Relaxed crystal structures

BeMnF4 (I41/amd), relaxed in r2SCAN+U:
{"group": "I4_1/amd", "origin": 2, "cell": {"a": 6.604, "c": 5.913}, "sites": [["Mn", "4a", 0, 0.75, 0.125], ["Be", "4b", 0, 0.25, 0.375], ["F", "16h", 0, 0.0675, 0.2096]]}

BeMnF4 (I41/a), relaxed in r2SCAN+U:
{"group": "I4_1/a", "origin": 2, "cell": {"a": 4.686, "c": 10.718}, "sites": [["Be", "4a", 0, 0.25, 0.125], ["Mn", "4b", 0, 0.25, 0.625], ["F", "16f", 0.1441, -0.0001, 0.1992]]}

MnSiF6 (P312), relaxed in r2SCAN+U:
{"group": "P312", "cell": {"a": 4.801, "c": 4.528}, "sites": [["Mn", "1a", 0, 0, 0], ["Si", "1d", "1/3", "2/3", 0.5], ["F", "6l", 0.3297, 0.3775, 0.2828]]}

CsMnF3 (Pm-3m), relaxed in r2SCAN+U:
{"group": "Pm-3m", "cell": {"a": 4.333}, "sites": [["Cs", "1a", 0, 0, 0], ["Mn", "1b", 0.5, 0.5, 0.5], ["F", "3c", 0, 0.5, 0.5]]}

Mn(BF4)F (C2/c), relaxed in r2SCAN+U:
{"group": "C2/c", "cell": {"a": 7.159, "b": 8.261, "c": 7.458, "beta": 117.32}, "sites": [["Mn", "4b", 0, 0.5, 0], ["B", "4e", 0, 0.159, 0.25], ["F", "8f", 0.1622, 0.0614, 0.3878], ["F", "8f", 0.0772, 0.2569, 0.1451], ["F", "4e", 0, 0.5808, 0.25]]}

MnHfF6 (R-3), relaxed in r2SCAN+U:
{"group": "R-3", "cell": {"a": 5.601, "c": 14.3}, "sites": [["Mn", "3a", 0, 0, 0], ["Hf", "3b", 0, 0, 0.5], ["F", "18f", 0.2505, 0.3424, 0.0857]]}
